Relaxed structures from a DFT study of an O vacancy in a stack of amorphous HfO2 between TiN(111) electrodes with 5.2 more O per nm²

They can include metastable forms and reference structures, such as a clean host or a free molecule. Learned potentials proposed many of the starting structures, and made any amorphous part.

A periodic cell (Hf53N45O117Ti60, net moment 0.9 μB), relaxed in r2SCAN:
275
Lattice="10.79 0 0 0.415 10.782 0 -0.3295 0.1799 26.0816" pbc="T T T"
Ti 8.845 4.65 0.009
Ti 7.981 1.782 0.053
Ti 5.851 3.95 0.076
Ti 6.648 6.793 0.057
Ti 4.685 8.974 0.067
Ti 7.535 9.749 0.051
N 8.402 0.109 1.14
N 0.479 0.822 1.126
N 3.362 1.528 1.106
N 6.282 2.247 1.125
N 1.298 3.708 1.087
N 4.179 4.436 1.096
N 7.139 5.12 1.134
N 10.026 5.867 1.13
N 2.152 6.59 1.091
N 7.935 8.021 1.125
N 10.845 8.723 1.09
N 2.969 9.487 1.093
N 9.194 2.993 1.153
N 5.036 7.302 1.176
N 5.897 10.191 1.172
Ti 6.697 0.598 2.343
Ti 9.616 1.301 2.309
Ti 1.714 2.017 2.301
Ti 4.628 2.741 2.309
Ti 7.526 3.46 2.34
Ti 10.436 4.196 2.307
Ti 2.555 4.909 2.276
Ti 5.437 5.618 2.313
Ti 8.36 6.337 2.321
Ti 0.472 7.069 2.273
Ti 3.383 7.775 2.298
Ti 6.299 8.498 2.345
Ti 9.202 9.215 2.326
Ti 1.307 9.944 2.3
Ti 4.215 10.665 2.307
N 0.881 5.382 3.548
N 1.715 8.276 3.547
N 2.134 0.36 3.57
N 5.042 1.07 3.602
N 7.949 1.789 3.597
N 0.055 2.508 3.566
N 2.961 3.217 3.555
N 5.873 3.933 3.583
N 8.774 4.654 3.584
N 3.794 6.106 3.561
N 6.704 6.817 3.592
N 9.597 7.538 3.569
N 4.626 8.999 3.588
N 7.531 9.697 3.608
N 10.435 10.422 3.576
Ti 1.301 3.685 4.818
Ti 4.211 4.41 4.797
Ti 10 5.853 4.819
Ti 2.116 6.588 4.772
Ti 5.046 7.316 4.844
Ti 10.848 8.752 4.821
Ti 2.973 9.473 4.834
Ti 8.356 0.132 4.859
Ti 0.463 0.84 4.857
Ti 3.38 1.545 4.859
Ti 6.291 2.27 4.88
Ti 9.194 2.976 4.869
Ti 7.117 5.158 4.85
Ti 7.935 8.016 4.871
Ti 5.859 10.187 4.884
N 2.55 4.892 5.929
N 1.715 2.034 6.037
N 4.619 2.737 6.047
N 10.428 4.181 6.048
N 5.474 5.626 5.996
N 0.451 7.076 5.966
N 3.378 7.814 5.971
N 9.188 9.231 6.002
N 1.268 9.938 6.043
N 6.722 0.604 6.064
N 9.593 1.323 6.063
N 7.526 3.464 6.059
N 8.331 6.322 6.055
N 6.284 8.496 6.107
N 4.221 10.659 6.081
Ti 0.934 5.423 7.034
Ti 3.779 6.109 6.987
Ti 2.131 0.339 7.129
Ti 2.955 3.27 7.145
Ti 9.58 7.555 7.07
Ti 1.742 8.217 7.096
Ti 5.097 1.066 7.208
Ti 7.936 1.813 7.238
Ti 0.065 2.511 7.167
Ti 5.825 3.966 7.168
Ti 8.733 4.658 7.19
Ti 4.585 8.958 7.242
Ti 7.548 9.712 7.176
Ti 10.375 10.428 7.165
Ti 6.657 6.774 7.25
O 2.139 6.54 8.343
O 3.367 1.551 8.401
O 1.343 3.764 8.354
O 4.124 4.501 8.361
O 10.821 8.776 8.43
O 2.841 9.428 8.407
O 6.375 2.437 8.47
O 7.116 5.052 8.541
O 10.065 5.895 8.491
O 4.845 7.173 8.453
O 5.971 10.138 8.516
O 8.059 8.151 8.628
O 0.34 0.727 8.681
O 9.351 3.011 8.698
O 8.324 0.111 8.943
Hf 3.601 6.048 9.685
Hf 0.232 4.538 9.795
Hf 9.792 7.529 9.824
Hf 1.382 9.844 9.799
Hf 9.531 1.392 10.124
Hf 6.815 3.748 10.109
Hf 7.215 9.574 10.118
Hf 3.722 1.276 10.286
O 0.748 8.154 10.741
O 5.295 2.462 10.829
O 5.146 5.051 10.817
O 3.05 10.453 10.832
O -0.016 2.947 10.934
O 1.888 5.23 10.872
O 5.92 8.191 10.944
O 7.938 2.266 11.022
O 10.197 5.986 11.156
O 8.586 8.267 11.198
O 5.596 10.764 11.16
O -0.082 0.1 11.318
O 2.769 2.666 11.329
O 3.406 7.293 11.297
O 7.672 5.169 11.594
Hf 4.294 9.174 11.914
O 8.063 10.514 11.864
Hf 6.116 6.478 12.07
Hf 1.394 6.872 12.17
Hf 6.432 1.362 12.309
Hf 4.412 3.688 12.294
Hf 1.157 3.141 12.619
O 2.284 8.89 12.862
Hf 9.164 5.533 13.023
Hf 8.777 9.031 13.126
O 0.298 4.891 13.218
O 10.408 7.575 13.336
O 10.484 1.992 13.365
O 5.366 5.08 13.407
O 7.608 7.106 13.397
O 5.067 7.765 13.397
O 2.034 1.419 13.541
Hf 1.107 10.734 13.453
O 4.81 2.037 13.681
O 4.434 10.133 13.698
O 2.802 3.92 13.784
O 9.902 10.509 13.987
O 2.102 6.674 14.149
O 8.481 3.786 14.337
O 7.128 1.483 14.353
Hf 6.326 3.575 14.588
Hf 3.386 8.393 14.704
O 7.529 9.374 14.726
Hf 9.166 1.739 14.797
O 9.264 6.055 15.031
Hf 5.92 10.818 14.957
Hf 3.169 2.145 15.055
O 2.062 9.905 15.103
Hf 6.35 7.419 15.165
Hf 0.248 6.889 15.365
Hf 2.99 5.181 15.515
O 6.675 5.471 15.6
O 4.344 6.703 15.567
O 4.577 3.794 15.716
O 5.153 9.028 15.821
O 10.283 8.626 16.087
O 4.144 0.93 16.246
O 1.079 5.25 16.261
Hf 8.546 4.785 16.442
O 1.965 7.641 16.445
O 2.224 2.905 16.589
O 7.063 3.238 16.646
O 8.555 1.07 16.688
Hf 8.706 9.763 16.848
O 7.34 8.077 16.924
Hf 1.264 9.58 16.931
O 9.959 3.413 17.031
O 6.825 10.729 17.204
O 3.437 5.245 17.533
O 9.834 6.122 17.519
Hf 5.475 4.755 17.623
O 3.419 9.129 17.749
O 1.632 0.489 17.763
Hf 10.565 1.577 17.781
Hf 5.458 9.268 17.938
O 10.448 10.373 17.939
O 7.376 5.423 17.959
Hf 7.168 1.809 18.203
Hf 3.155 1.878 18.238
Hf 3.013 7.137 18.225
O 5.171 2.813 18.285
Hf 0.474 4.702 18.25
O 5.106 7.131 18.261
Hf 8.3 7.11 18.603
O 8.614 9.176 18.812
O 1.231 8.68 18.9
O 1.05 2.806 19.016
O 4.586 10.873 19.059
O 9.044 1.734 19.216
O 1.631 5.99 19.353
Hf 2.679 10.113 19.59
O 7.246 3.413 19.716
O 5.143 5.053 19.749
O 9.896 4.66 19.833
O 6.316 1.09 19.906
O 6.002 8.857 19.895
Hf 10.347 9.454 19.921
O 3.404 2.763 20.071
O 3.424 7.887 20.162
O 0.561 0.227 20.257
O 7.503 6.618 20.319
Hf 5.371 3.061 20.455
Hf 5.395 6.899 20.555
Hf 8.913 3.114 20.786
Hf 1.758 1.893 20.936
Hf 5.593 10.597 20.989
Hf 9.502 6.342 21.157
O 0.117 7.859 21.169
Hf 1.943 6.798 21.256
O 3.312 10.816 21.533
O -0.093 2.604 21.873
O 4.966 1.609 22.005
O 3.676 6.053 21.973
O 10.05 10.188 22.014
O 8.536 4.717 22.146
O 0.612 5.528 22.164
O 7.305 10.23 22.243
O 7.77 2.106 22.342
O 5.62 4.073 22.407
O 5.084 9.07 22.436
O 2.483 3.332 22.462
O 6.25 6.812 22.462
O 8.885 7.639 22.621
O 1.904 8.412 22.576
Hf 8.454 0.431 23.211
Hf 7.073 8.494 23.227
Hf 10.721 8.592 23.24
Hf 0.661 3.805 23.337
Hf 3.397 9.513 23.324
Hf 3.765 4.646 23.375
Hf 7.122 5.264 23.404
Hf 5.968 2.279 23.542
O 8.846 9.455 24.512
O 2.183 5.022 24.647
O 0.906 9.967 24.63
O 6.544 0.733 24.716
O 4.36 2.96 24.701
O 7.143 3.642 24.749
O 5.138 5.638 24.717
O 9.262 1.432 24.811
O 1.286 2.33 24.778
O 10.117 4.343 24.806
O 7.901 6.518 24.806
O 0.114 7.287 24.796
O 3.203 8.069 24.832
O 3.872 10.808 24.798
O 6.049 8.673 24.934
Ti 1.753 0.575 25.991
Ti 0.546 5.61 26.037
Ti 3.497 6.36 26.046
Ti 4.682 1.214 26.076
Ti 10.494 2.646 26.07
Ti 2.621 3.358 26.065
Ti 9.253 7.667 26.07
Ti 1.42 8.45 26.053
Ti 10.178 10.59 26.061

A periodic cell (Hf53N45O117Ti60), relaxed in r2SCAN:
275
Lattice="10.79 0 0 0.415 10.782 0 -0.3295 0.1799 26.0816" pbc="T T T"
Ti 7.987 1.757 0.048
Ti 8.852 4.625 0.008
Ti 7.548 9.724 0.043
Ti 5.859 3.927 0.073
Ti 6.654 6.766 0.052
Ti 4.69 8.945 0.059
N 8.409 0.083 1.136
N 0.485 0.793 1.119
N 3.369 1.504 1.105
N 6.29 2.221 1.121
N 9.199 2.968 1.149
N 1.305 3.684 1.083
N 4.185 4.411 1.09
N 7.145 5.095 1.133
N 10.033 5.84 1.129
N 2.157 6.566 1.086
N 7.943 7.994 1.12
N 10.854 8.697 1.085
N 2.976 9.46 1.087
N 5.045 7.276 1.172
N 5.904 10.165 1.16
Ti 6.708 0.571 2.333
Ti 9.62 1.275 2.302
Ti 1.722 1.991 2.294
Ti 4.635 2.714 2.302
Ti 7.53 3.434 2.336
Ti 10.443 4.169 2.306
Ti 2.56 4.884 2.273
Ti 5.444 5.595 2.313
Ti 8.367 6.308 2.315
Ti 0.479 7.043 2.272
Ti 3.393 7.747 2.294
Ti 6.305 8.469 2.336
Ti 9.212 9.19 2.32
Ti 1.316 9.916 2.299
Ti 4.22 10.639 2.302
N 2.968 3.193 3.547
N 0.888 5.357 3.545
N 1.726 8.245 3.543
N 2.141 0.332 3.56
N 5.051 1.046 3.589
N 7.955 1.759 3.593
N 0.062 2.478 3.561
N 5.879 3.909 3.58
N 8.781 4.626 3.584
N 3.801 6.081 3.557
N 6.713 6.786 3.587
N 9.609 7.508 3.564
N 4.631 8.971 3.576
N 7.543 9.665 3.594
N 10.444 10.39 3.569
Ti 0.471 0.802 4.833
Ti 1.309 3.663 4.812
Ti 4.213 4.386 4.79
Ti 10.004 5.826 4.824
Ti 2.129 6.557 4.775
Ti 5.054 7.299 4.838
Ti 10.859 8.715 4.825
Ti 2.972 9.439 4.83
Ti 8.367 0.098 4.854
Ti 3.387 1.516 4.85
Ti 6.291 2.237 4.869
Ti 9.199 2.937 4.862
Ti 7.131 5.126 4.854
Ti 7.955 7.98 4.851
Ti 5.875 10.16 4.861
N 2.54 4.863 5.916
N 1.724 2.012 6.027
N 4.624 2.712 6.034
N 10.435 4.147 6.037
N 5.478 5.608 6.003
N 0.464 7.045 5.978
N 3.39 7.781 5.99
N 9.209 9.195 6.006
N 1.279 9.9 6.028
N 6.731 0.558 6.056
N 9.594 1.286 6.056
N 7.533 3.438 6.057
N 8.353 6.282 6.052
N 6.292 8.462 6.07
N 4.234 10.643 6.059
Ti 0.928 5.382 7.043
Ti 3.768 6.044 6.986
Ti 2.134 0.313 7.103
Ti 2.978 3.271 7.134
Ti 9.587 7.516 7.075
Ti 1.75 8.206 7.112
Ti 7.536 9.632 7.137
Ti 5.126 1.048 7.197
Ti 7.914 1.801 7.236
Ti 0.066 2.466 7.156
Ti 5.825 3.927 7.178
Ti 8.757 4.609 7.215
Ti 6.713 6.76 7.235
Ti 4.615 8.975 7.21
Ti 10.415 10.402 7.156
O 3.364 1.537 8.343
O 1.321 3.699 8.324
O 4.122 4.524 8.37
O 4.938 7.229 8.377
O 10.865 8.755 8.433
O 2.859 9.434 8.399
O 6.025 10.065 8.441
O 6.351 2.422 8.465
O 9.236 2.874 8.533
O 7.097 5.027 8.483
O 2.099 6.396 8.495
O 0.362 0.766 8.624
O 10.148 5.839 8.56
O 8.105 8.114 8.616
O 8.357 0.121 9.039
Hf 3.777 6.27 9.688
Hf 1.447 9.98 9.826
Hf 0.687 4.771 9.885
Hf 9.881 7.551 9.857
Hf 9.522 1.523 10.094
Hf 7.268 9.607 10.132
Hf 3.688 1.375 10.235
Hf 6.808 3.865 10.184
O 5.18 2.631 10.825
O 5.165 5.196 10.751
O 0.755 8.409 10.809
O 5.236 0.106 10.88
O 10.708 3.219 10.854
O 3.112 10.526 10.855
O 7.855 2.26 11.024
O 6.026 8.245 11.047
O 3.374 7.609 11.139
O 2.286 5.277 11.167
O 7.847 5.441 11.244
O 10.614 6.169 11.171
O 8.761 8.466 11.16
O -0.037 0.289 11.288
O 2.598 2.685 11.272
Hf 4.491 9.291 11.915
O 7.877 10.521 12.015
Hf 4.091 3.909 12.14
Hf 6.152 6.311 12.245
Hf 1.518 7.119 12.154
Hf 6.286 1.409 12.255
Hf 0.982 3.158 12.671
O 2.507 9.049 12.957
Hf 8.855 5.371 13.116
Hf 8.827 9.055 13.138
O 0.02 4.76 13.334
O 10.412 1.946 13.388
O 4.837 5.286 13.426
O 7.644 7.322 13.375
O 10.604 7.854 13.41
O 5.261 10.624 13.39
O 2.03 1.408 13.55
O 4.776 2.48 13.485
O 5.016 7.926 13.468
Hf 1.102 10.75 13.525
O 2.598 3.931 13.793
O 9.878 10.557 14.037
O 2.114 6.692 14.113
O 7.016 1.499 14.247
Hf 6.283 3.888 14.359
O 8.46 3.73 14.455
Hf 9.083 1.714 14.819
Hf 3.341 8.345 14.786
O 7.642 9.422 14.888
Hf 3.218 2.212 14.98
O 9.131 6.14 15.033
Hf 6.375 7.506 15.169
O 2.133 9.96 15.165
Hf 6.11 10.877 15.17
Hf 0.183 6.873 15.306
Hf 2.99 5.215 15.468
O 4.548 3.874 15.677
O 6.58 5.553 15.677
O 4.327 6.769 15.679
O 5.136 9.127 15.772
O 10.263 8.596 16.139
O 4.225 1.008 16.177
O 1.053 5.245 16.215
O 1.915 7.633 16.413
O 2.224 2.849 16.535
Hf 8.498 4.773 16.457
O 8.489 1.045 16.689
O 7.013 3.27 16.665
Hf 1.234 9.567 16.936
Hf 8.711 9.736 16.891
O 7.256 8.095 17.003
O 9.925 3.41 17.054
O 6.806 10.716 17.278
O 3.379 5.221 17.524
O 9.807 6.099 17.519
Hf 5.448 4.749 17.567
O 3.411 9.096 17.723
O 1.622 0.473 17.764
Hf 10.559 1.581 17.782
O 7.349 5.411 17.986
Hf 5.443 9.213 17.972
O 10.432 10.384 17.959
Hf 3.136 1.883 18.22
Hf 7.15 1.853 18.215
Hf 0.463 4.709 18.213
Hf 2.99 7.111 18.209
O 5.141 2.813 18.282
O 5.077 7.105 18.298
Hf 8.287 7.08 18.627
O 1.219 8.674 18.894
O 8.616 9.144 18.855
O 1.056 2.802 18.984
O 4.57 10.857 19.04
O 9.034 1.739 19.213
O 1.602 5.99 19.35
Hf 2.67 10.104 19.577
O 7.232 3.413 19.736
O 9.896 4.644 19.835
O 5.113 5.039 19.753
O 6.286 1.105 19.908
O 5.984 8.845 19.917
Hf 10.346 9.446 19.936
O 3.382 2.754 20.063
O 3.402 7.875 20.157
O 0.553 0.219 20.255
O 7.489 6.598 20.342
Hf 5.343 3.068 20.45
Hf 5.367 6.868 20.558
Hf 8.911 3.109 20.784
Hf 1.75 1.879 20.927
Hf 5.578 10.602 20.983
Hf 9.5 6.318 21.161
O 0.108 7.842 21.172
Hf 1.935 6.785 21.25
O 3.303 10.807 21.523
O -0.097 2.589 21.871
O 4.946 1.607 22.01
O 3.669 6.04 21.973
O 10.049 10.172 22.017
O 8.538 4.7 22.157
O 0.612 5.51 22.168
O 7.299 10.227 22.234
O 7.769 2.09 22.347
O 5.617 4.063 22.411
O 5.074 9.076 22.445
O 2.484 3.318 22.461
O 6.231 6.802 22.474
O 8.874 7.626 22.623
O 1.895 8.396 22.574
Hf 8.451 0.417 23.211
Hf 7.06 8.488 23.21
Hf 10.712 8.571 23.241
Hf 0.661 3.787 23.33
Hf 3.381 9.506 23.319
Hf 3.763 4.631 23.373
Hf 7.118 5.254 23.401
Hf 5.97 2.263 23.534
O 8.85 9.438 24.513
O 0.914 9.944 24.629
O 6.549 0.716 24.71
O 4.363 2.942 24.701
O 7.143 3.627 24.746
O 2.187 5.001 24.652
O 5.14 5.619 24.721
O 9.269 1.409 24.811
O 1.291 2.307 24.773
O 10.123 4.319 24.807
O 7.912 6.484 24.812
O 0.118 7.263 24.793
O 3.206 8.049 24.825
O 3.876 10.788 24.797
O 6.06 8.648 24.932
Ti 1.763 0.557 25.985
Ti 0.549 5.586 26.034
Ti 3.506 6.34 26.041
Ti 1.427 8.426 26.048
Ti 4.685 1.195 26.071
Ti 10.502 2.625 26.066
Ti 2.625 3.328 26.06
Ti 9.26 7.638 26.066
Ti 10.181 10.563 26.056

A periodic cell (Hf53N45O117Ti60), relaxed in r2SCAN:
275
Lattice="10.79 0 0 0.415 10.782 0 -0.3295 0.1799 26.0816" pbc="T T T"
Ti 8.019 1.765 0.043
Ti 8.887 4.629 0.009
Ti 7.591 9.731 0.049
Ti 5.896 3.931 0.078
Ti 6.701 6.78 0.061
Ti 4.73 8.959 0.06
N 8.457 0.095 1.133
N 0.527 0.805 1.13
N 3.408 1.516 1.112
N 6.327 2.229 1.128
N 1.342 3.692 1.09
N 4.222 4.425 1.092
N 7.184 5.104 1.134
N 10.075 5.845 1.132
N 2.196 6.574 1.091
N 7.987 8.006 1.126
N 10.896 8.707 1.086
N 3.017 9.471 1.088
N 9.239 2.973 1.152
N 5.084 7.286 1.171
N 5.948 10.177 1.161
Ti 6.752 0.583 2.338
Ti 9.665 1.283 2.309
Ti 1.758 2.002 2.31
Ti 4.675 2.726 2.308
Ti 7.572 3.441 2.331
Ti 10.487 4.177 2.313
Ti 2.6 4.892 2.282
Ti 5.485 5.602 2.314
Ti 8.41 6.318 2.316
Ti 0.524 7.053 2.277
Ti 3.431 7.757 2.294
Ti 6.347 8.479 2.337
Ti 9.258 9.201 2.319
Ti 1.362 9.927 2.306
Ti 4.264 10.647 2.31
N 1.774 8.249 3.549
N 2.187 0.343 3.568
N 5.09 1.057 3.588
N 8.003 1.773 3.593
N 0.113 2.489 3.574
N 3.008 3.207 3.561
N 5.92 3.919 3.579
N 8.834 4.633 3.583
N 0.937 5.363 3.557
N 3.842 6.087 3.559
N 6.761 6.8 3.579
N 9.66 7.519 3.567
N 4.679 8.98 3.574
N 7.593 9.681 3.593
N 10.497 10.401 3.579
Ti 1.359 3.675 4.844
Ti 4.265 4.399 4.805
Ti 7.187 5.137 4.838
Ti 10.062 5.833 4.831
Ti 2.181 6.563 4.79
Ti 5.096 7.296 4.827
Ti 8 7.998 4.839
Ti 10.92 8.733 4.839
Ti 3.027 9.454 4.834
Ti 8.425 0.11 4.859
Ti 0.527 0.813 4.851
Ti 3.428 1.526 4.864
Ti 6.332 2.247 4.863
Ti 9.248 2.948 4.862
Ti 5.933 10.173 4.86
N 6.767 0.582 6.03
N 4.669 2.715 6.039
N 2.578 4.878 5.966
N 5.53 5.621 5.981
N 8.404 6.302 6.017
N 0.518 7.046 5.974
N 3.452 7.772 5.981
N 9.272 9.218 6.016
N 9.662 1.297 6.065
N 1.777 2.026 6.063
N 7.581 3.449 6.059
N 10.493 4.162 6.065
N 6.367 8.482 6.065
N 1.35 9.888 6.052
N 4.269 10.659 6.06
Ti 3.829 6.035 7.038
Ti 2.169 0.311 7.136
Ti 0.957 5.429 7.142
Ti 9.645 7.502 7.056
Ti 1.827 8.149 7.109
Ti 5.164 1.045 7.199
Ti 7.98 1.762 7.212
Ti 0.112 2.502 7.168
Ti 3.051 3.291 7.162
Ti 5.858 3.962 7.151
Ti 8.823 4.666 7.215
Ti 6.76 6.751 7.185
Ti 4.682 8.976 7.159
Ti 7.644 9.725 7.16
Ti 10.466 10.428 7.202
O 5.064 7.249 8.303
O 3.409 1.523 8.389
O 6.363 2.39 8.415
O 1.363 3.742 8.388
O 4.217 4.554 8.399
O 7.139 5.018 8.443
O 10.02 5.95 8.41
O 2.97 9.409 8.382
O 6.06 10.055 8.431
O 9.238 2.862 8.498
O 2.33 6.465 8.486
O 10.93 8.633 8.493
O 8.502 0.136 8.637
O 8.08 8.137 8.62
O 0.446 0.589 8.838
Hf 3.989 6.536 9.82
Hf 1.561 9.624 9.817
Hf 9.794 7.463 9.851
Hf 9.593 1.502 10.013
Hf 6.819 3.698 10.037
Hf 6.987 9.29 10.117
Hf 1.178 4.473 10.212
Hf 3.54 1.39 10.292
O 5.386 5.218 10.727
O 0.3 6.218 10.719
O 7.759 1.954 10.825
O 5.073 2.621 10.826
O 10.589 3.178 10.76
O 2.848 7.989 10.773
O 5.531 8.092 10.847
O 5.468 10.805 10.85
O 2.908 10.607 10.981
O 2.423 2.929 11.115
O 8.196 4.957 11.108
O 0.268 8.712 11.144
O 8.319 7.821 11.226
O 2.751 5.481 11.319
O 0.029 0.836 11.677
O 7.77 10.218 11.841
Hf 4.298 9.286 11.973
Hf 6.246 1.283 12.145
Hf 4.12 4.053 12.127
Hf 6.767 5.986 12.174
Hf 1.357 7.095 12.216
Hf 0.789 2.7 12.678
O 0.363 4.73 12.741
Hf 9.114 4.419 12.968
O 2.394 8.904 12.998
Hf 8.751 8.828 13.079
O 2.266 1.139 13.272
O 5.174 5.273 13.342
Hf 1.167 10.563 13.335
O 4.801 2.489 13.399
O 10.498 7.66 13.446
O 5.245 10.602 13.355
O 4.728 7.996 13.512
O 7.378 7.368 13.581
O 9.937 10.406 13.745
O 2.611 3.805 13.762
O 6.96 1.347 14.096
O 1.988 6.584 14.197
Hf 6.309 3.745 14.35
O 0.229 1.632 14.43
Hf 9.042 1.509 14.503
O 8.363 3.428 14.674
Hf 3.239 2.072 14.793
O 9.388 5.594 14.784
Hf 3.207 8.22 14.85
O 7.751 9.516 14.883
Hf 6.11 10.778 15.121
Hf 6.156 7.364 15.176
O 1.955 9.865 15.202
Hf 0.083 6.743 15.364
Hf 2.868 4.976 15.535
O 4.601 3.836 15.64
O 6.652 5.464 15.63
O 4.223 6.622 15.669
O 5.084 9.08 15.799
O 4.248 0.973 16.122
O 10.239 8.546 16.123
O 0.994 5.103 16.296
O 2.342 2.842 16.39
Hf 8.515 4.635 16.426
O 8.759 1.027 16.491
O 1.845 7.496 16.543
O 6.979 3.186 16.73
Hf 8.691 9.708 16.832
O 7.227 8.071 16.94
Hf 1.219 9.41 17.02
O 9.89 3.347 17.284
O 6.863 10.746 17.26
O 9.764 6.113 17.372
Hf 5.468 4.666 17.517
O 3.395 5.108 17.571
O 1.566 0.468 17.664
O 3.366 9.036 17.734
O 10.415 10.321 17.913
O 7.357 5.35 17.96
Hf 5.43 9.195 17.959
Hf 10.512 1.531 18.057
Hf 3.152 1.864 18.126
Hf 7.125 1.815 18.232
Hf 3.031 7.007 18.229
O 5.138 2.757 18.279
Hf 0.389 4.72 18.277
O 5.107 7.092 18.257
Hf 8.252 7.046 18.56
O 8.58 9.115 18.826
O 1.066 2.829 18.99
O 1.192 8.677 19.003
O 4.545 10.842 18.987
O 8.973 1.625 19.328
O 1.594 5.974 19.371
Hf 2.644 10.137 19.557
O 7.223 3.374 19.739
O 5.112 5.021 19.741
O 6.241 1.093 19.911
O 9.836 4.657 19.858
O 5.945 8.844 19.919
Hf 10.274 9.432 19.947
O 3.38 2.735 20
O 0.47 0.346 20.073
O 3.422 7.821 20.143
O 7.479 6.602 20.308
Hf 5.318 3.06 20.453
Hf 5.365 6.84 20.548
Hf 1.758 1.916 20.899
Hf 8.854 3.13 20.868
Hf 5.553 10.595 20.99
Hf 9.459 6.335 21.156
O 0.06 7.845 21.19
Hf 1.921 6.799 21.257
O 3.21 10.823 21.486
O -0.094 2.618 21.854
O 4.914 1.598 22.02
O 3.651 6.034 21.974
O 10.065 10.199 22.001
O 8.493 4.719 22.171
O 0.59 5.516 22.164
O 7.295 10.237 22.201
O 7.757 2.096 22.36
O 2.495 3.325 22.43
O 5.612 4.057 22.402
O 6.212 6.824 22.458
O 5.032 9.137 22.479
O 8.838 7.651 22.614
O 1.877 8.406 22.553
Hf 8.453 0.422 23.229
Hf 7.03 8.513 23.189
Hf 10.694 8.577 23.248
Hf 0.677 3.799 23.336
Hf 3.769 4.63 23.372
Hf 7.076 5.28 23.446
Hf 3.321 9.537 23.36
Hf 5.955 2.259 23.546
O 8.909 9.445 24.502
O 2.197 5.008 24.642
O 0.987 9.953 24.603
O 6.601 0.705 24.69
O 4.365 2.957 24.711
O 7.16 3.621 24.739
O 5.174 5.623 24.706
O 9.312 1.42 24.796
O 1.326 2.318 24.77
O 10.149 4.325 24.808
O 7.952 6.488 24.817
O 0.147 7.27 24.786
O 3.238 8.06 24.812
O 3.911 10.815 24.809
O 6.1 8.655 24.937
Ti 1.8 0.573 25.996
Ti 0.59 5.596 26.037
Ti 3.537 6.352 26.042
Ti 1.463 8.435 26.048
Ti 4.727 1.207 26.071
Ti 10.541 2.631 26.07
Ti 2.659 3.34 26.065
Ti 9.296 7.641 26.071
Ti 10.234 10.577 26.054
